Relaxed structures from a DFT study of SiI2CH3 adsorbed on Cu(111)

They can include metastable forms and reference structures, such as a clean host or a free molecule. Learned potentials proposed many of the starting structures, and made any amorphous part.

A slab (CCu64H3I2Si), relaxed in rev-vdW-DF2 with the first 32 atoms held:
71
Lattice="10.2041 0 0 -5.102 8.837 0 0 0 25" pbc="T T F"
Cu 1.276 0.736 6
Cu 3.826 0.736 6
Cu 6.378 0.736 6
Cu 8.929 0.736 6
Cu 0 2.946 6
Cu 2.551 2.946 6
Cu 5.102 2.946 6
Cu 7.653 2.946 6
Cu -1.276 5.155 6
Cu 1.275 5.155 6
Cu 3.826 5.155 6
Cu 6.378 5.155 6
Cu -2.551 7.364 6
Cu 0 7.364 6
Cu 2.551 7.364 6
Cu 5.102 7.364 6
Cu 0 0 8.083
Cu 2.551 0 8.083
Cu 5.102 0 8.083
Cu 7.653 0 8.083
Cu -1.276 2.209 8.083
Cu 1.275 2.209 8.083
Cu 3.826 2.209 8.083
Cu 6.378 2.209 8.083
Cu -2.551 4.418 8.083
Cu 0 4.418 8.083
Cu 2.551 4.418 8.083
Cu 5.102 4.418 8.083
Cu -3.827 6.628 8.083
Cu -1.276 6.628 8.083
Cu 1.276 6.628 8.083
Cu 3.826 6.628 8.083
Cu 5.072 1.495 10.144
Cu -1.319 3.697 10.146
Cu 1.255 3.696 10.146
Cu -2.587 5.909 10.141
Cu -0.031 5.91 10.137
Cu 2.522 5.909 10.141
Cu 5.07 5.908 10.139
Cu -1.311 8.118 10.147
Cu 1.247 8.12 10.148
Cu -0.031 1.482 10.161
Cu 2.516 1.495 10.155
Cu 7.625 1.495 10.155
Cu 3.783 3.696 10.163
Cu 6.356 3.695 10.162
Cu -3.858 8.128 10.162
Cu 3.792 8.13 10.163
Cu -0.042 2.994 12.147
Cu 1.238 0.739 12.234
Cu 3.807 0.747 12.191
Cu 6.32 0.746 12.191
Cu 8.888 0.74 12.236
Cu 5.062 2.973 12.195
Cu -1.315 5.194 12.19
Cu 1.235 5.194 12.194
Cu 3.788 5.187 12.206
Cu 6.334 5.186 12.209
Cu -2.586 7.373 12.202
Cu -0.04 7.383 12.208
Cu 2.504 7.374 12.201
Cu 5.062 7.372 12.207
Cu 2.514 2.987 12.259
Cu 7.613 2.988 12.26
H -0.018 4.536 14.455
I 2.027 1.743 14.688
I 8.112 1.746 14.693
C -0.023 4.467 15.561
H -0.918 4.998 15.929
H 0.87 4.994 15.937
Si -0.03 2.683 16.229

A slab (CCu64H3I2Si), relaxed in rev-vdW-DF2 with the first 32 atoms held:
71
Lattice="10.2041 0 0 -5.102 8.837 0 0 0 25" pbc="T T F"
Cu 1.276 0.736 6
Cu 3.826 0.736 6
Cu 6.378 0.736 6
Cu 8.929 0.736 6
Cu 0 2.946 6
Cu 2.551 2.946 6
Cu 5.102 2.946 6
Cu 7.653 2.946 6
Cu -1.276 5.155 6
Cu 1.275 5.155 6
Cu 3.826 5.155 6
Cu 6.378 5.155 6
Cu -2.551 7.364 6
Cu 0 7.364 6
Cu 2.551 7.364 6
Cu 5.102 7.364 6
Cu 0 0 8.083
Cu 2.551 0 8.083
Cu 5.102 0 8.083
Cu 7.653 0 8.083
Cu -1.276 2.209 8.083
Cu 1.275 2.209 8.083
Cu 3.826 2.209 8.083
Cu 6.378 2.209 8.083
Cu -2.551 4.418 8.083
Cu 0 4.418 8.083
Cu 2.551 4.418 8.083
Cu 5.102 4.418 8.083
Cu -3.827 6.628 8.083
Cu -1.276 6.628 8.083
Cu 1.276 6.628 8.083
Cu 3.826 6.628 8.083
Cu -2.582 5.907 10.131
Cu 5.074 5.913 10.148
Cu -3.855 8.116 10.107
Cu -1.304 8.134 10.146
Cu 3.809 8.114 10.138
Cu -0.023 1.499 10.154
Cu 2.531 1.497 10.186
Cu 5.064 1.487 10.18
Cu 7.616 1.484 10.168
Cu -1.299 3.691 10.159
Cu 1.245 3.696 10.167
Cu 3.798 3.689 10.178
Cu 6.334 3.702 10.163
Cu -0.023 5.901 10.157
Cu 2.51 5.897 10.156
Cu 1.247 8.137 10.158
Cu 8.896 0.743 12.228
Cu 1.22 0.803 12.203
Cu 2.518 2.987 12.239
Cu 5.074 3.003 12.248
Cu 7.611 2.982 12.195
Cu -1.323 5.17 12.201
Cu 3.786 5.188 12.194
Cu 6.337 5.202 12.236
Cu -2.522 7.336 12.177
Cu -0.024 7.377 12.19
Cu 2.507 7.388 12.195
Cu 4.994 7.351 12.224
Cu 3.754 0.725 12.301
Cu 6.368 0.741 12.253
Cu -0.079 2.961 12.259
Cu 1.238 5.215 12.251
Si -3.823 8.077 13.856
I 5.145 1.544 14.498
I 1.197 3.777 14.503
C -3.732 8.161 15.727
H -2.862 8.764 16.026
H -4.645 8.629 16.124
H -3.633 7.151 16.151

A slab (CCu64H3I2Si), relaxed in rev-vdW-DF2 with the first 32 atoms held:
71
Lattice="10.2041 0 0 -5.102 8.837 0 0 0 25" pbc="T T F"
Cu 1.276 0.736 6
Cu 3.826 0.736 6
Cu 6.378 0.736 6
Cu 8.929 0.736 6
Cu 0 2.946 6
Cu 2.551 2.946 6
Cu 5.102 2.946 6
Cu 7.653 2.946 6
Cu -1.276 5.155 6
Cu 1.275 5.155 6
Cu 3.826 5.155 6
Cu 6.378 5.155 6
Cu -2.551 7.364 6
Cu 0 7.364 6
Cu 2.551 7.364 6
Cu 5.102 7.364 6
Cu 0 0 8.083
Cu 2.551 0 8.083
Cu 5.102 0 8.083
Cu 7.653 0 8.083
Cu -1.276 2.209 8.083
Cu 1.275 2.209 8.083
Cu 3.826 2.209 8.083
Cu 6.378 2.209 8.083
Cu -2.551 4.418 8.083
Cu 0 4.418 8.083
Cu 2.551 4.418 8.083
Cu 5.102 4.418 8.083
Cu -3.827 6.628 8.083
Cu -1.276 6.628 8.083
Cu 1.276 6.628 8.083
Cu 3.826 6.628 8.083
Cu -0.034 1.487 10.142
Cu 2.522 1.494 10.148
Cu 7.618 1.489 10.142
Cu -1.31 3.704 10.146
Cu 1.249 3.7 10.149
Cu -2.581 5.913 10.146
Cu -0.036 5.912 10.147
Cu 1.241 8.121 10.137
Cu 3.791 8.12 10.137
Cu 5.069 1.503 10.159
Cu 3.795 3.699 10.157
Cu 6.34 3.708 10.168
Cu 2.531 5.903 10.157
Cu 5.07 5.9 10.169
Cu -3.848 8.113 10.154
Cu -1.318 8.112 10.159
Cu 1.227 0.766 12.204
Cu 3.786 0.761 12.196
Cu 6.343 0.753 12.209
Cu 8.887 0.762 12.207
Cu 7.625 2.949 12.192
Cu -0.039 2.958 12.206
Cu 2.489 2.953 12.203
Cu 5.076 2.955 12.243
Cu -1.288 5.161 12.205
Cu 1.23 5.179 12.196
Cu 3.778 5.188 12.245
Cu 6.357 5.184 12.206
Cu -0.028 7.396 12.194
Cu 2.504 7.396 12.199
Cu 5.043 7.41 12.178
Cu -2.592 7.411 12.251
H 4.47 7.383 14.492
I 4.031 3.95 14.689
I -2.587 6.009 14.67
C 4.512 7.311 15.598
H 3.473 7.328 15.971
H 5.03 8.209 15.976
Si 5.393 5.751 16.241

A slab (CCu64H3I2Si), relaxed in rev-vdW-DF2 with the first 32 atoms held:
71
Lattice="10.2041 0 0 -5.102 8.837 0 0 0 25" pbc="T T F"
Cu 1.276 0.736 6
Cu 3.826 0.736 6
Cu 6.378 0.736 6
Cu 8.929 0.736 6
Cu 0 2.946 6
Cu 2.551 2.946 6
Cu 5.102 2.946 6
Cu 7.653 2.946 6
Cu -1.276 5.155 6
Cu 1.275 5.155 6
Cu 3.826 5.155 6
Cu 6.378 5.155 6
Cu -2.551 7.364 6
Cu 0 7.364 6
Cu 2.551 7.364 6
Cu 5.102 7.364 6
Cu 0 0 8.083
Cu 2.551 0 8.083
Cu 5.102 0 8.083
Cu 7.653 0 8.083
Cu -1.276 2.209 8.083
Cu 1.275 2.209 8.083
Cu 3.826 2.209 8.083
Cu 6.378 2.209 8.083
Cu -2.551 4.418 8.083
Cu 0 4.418 8.083
Cu 2.551 4.418 8.083
Cu 5.102 4.418 8.083
Cu -3.827 6.628 8.083
Cu -1.276 6.628 8.083
Cu 1.276 6.628 8.083
Cu 3.826 6.628 8.083
Cu 2.55 1.469 10.15
Cu 3.797 3.669 10.111
Cu 5.06 5.92 10.122
Cu -3.838 8.131 10.111
Cu 3.802 8.117 10.135
Cu -0.027 1.514 10.162
Cu 5.091 1.472 10.163
Cu 7.613 1.487 10.174
Cu -1.303 3.707 10.159
Cu 1.238 3.705 10.157
Cu 6.34 3.725 10.171
Cu -2.594 5.896 10.194
Cu -0.037 5.911 10.194
Cu 2.503 5.901 10.163
Cu -1.28 8.107 10.16
Cu 1.273 8.101 10.196
Cu 3.704 5.009 12.143
Cu 1.257 0.804 12.192
Cu 3.772 0.769 12.246
Cu 8.895 0.782 12.207
Cu 2.493 2.917 12.177
Cu 5.064 2.956 12.203
Cu 7.58 2.992 12.193
Cu -2.591 7.41 12.197
Cu -0.01 7.376 12.249
Cu 5.156 7.549 12.162
Cu 6.395 0.762 12.263
Cu -0.059 2.948 12.25
Cu -1.399 5.199 12.258
Cu 1.241 5.177 12.27
Cu 6.222 5.236 12.348
Cu 2.636 7.334 12.314
Si 4.392 6.285 13.812
I 5.068 0.068 14.494
I -0.123 4.442 14.494
C 4.294 6.267 15.688
H 3.327 5.849 16.004
H 5.101 5.642 16.098
H 4.395 7.287 16.087

A slab (CCu64H3I2Si), relaxed in rev-vdW-DF2 with the first 32 atoms held:
71
Lattice="10.2041 0 0 -5.102 8.837 0 0 0 25" pbc="T T F"
Cu 1.276 0.736 6
Cu 3.826 0.736 6
Cu 6.378 0.736 6
Cu 8.929 0.736 6
Cu 0 2.946 6
Cu 2.551 2.946 6
Cu 5.102 2.946 6
Cu 7.653 2.946 6
Cu -1.276 5.155 6
Cu 1.275 5.155 6
Cu 3.826 5.155 6
Cu 6.378 5.155 6
Cu -2.551 7.364 6
Cu 0 7.364 6
Cu 2.551 7.364 6
Cu 5.102 7.364 6
Cu 0 0 8.083
Cu 2.551 0 8.083
Cu 5.102 0 8.083
Cu 7.653 0 8.083
Cu -1.276 2.209 8.083
Cu 1.275 2.209 8.083
Cu 3.826 2.209 8.083
Cu 6.378 2.209 8.083
Cu -2.551 4.418 8.083
Cu 0 4.418 8.083
Cu 2.551 4.418 8.083
Cu 5.102 4.418 8.083
Cu -3.827 6.628 8.083
Cu -1.276 6.628 8.083
Cu 1.276 6.628 8.083
Cu 3.826 6.628 8.083
Cu -0.021 1.487 10.146
Cu 7.609 1.487 10.147
Cu -1.307 3.7 10.137
Cu 1.246 3.7 10.141
Cu 3.794 3.699 10.139
Cu 6.341 3.7 10.141
Cu -2.587 5.909 10.147
Cu -0.029 5.91 10.148
Cu -1.306 8.123 10.144
Cu 2.507 1.486 10.163
Cu 5.08 1.485 10.162
Cu 2.516 5.92 10.163
Cu 5.07 5.919 10.163
Cu -3.863 8.123 10.155
Cu 1.247 8.123 10.155
Cu 3.795 8.11 10.161
Cu 8.886 0.784 12.147
Cu 3.784 0.764 12.195
Cu -0.041 2.985 12.193
Cu 2.512 2.978 12.206
Cu 5.058 2.977 12.209
Cu 7.613 2.984 12.191
Cu -1.317 5.174 12.208
Cu 1.228 5.165 12.2
Cu 3.786 5.162 12.207
Cu 6.342 5.165 12.203
Cu -2.573 7.375 12.191
Cu -0.06 7.373 12.191
Cu 2.509 7.368 12.235
Cu 5.063 7.367 12.236
Cu 1.238 0.779 12.259
Cu 6.336 0.778 12.259
H 8.829 2.325 14.454
I 1.697 8.348 14.689
I -4.388 8.393 14.692
C 8.825 2.256 15.56
H -0.495 2.799 15.936
H 7.921 2.771 15.927
Si 8.847 0.473 16.229
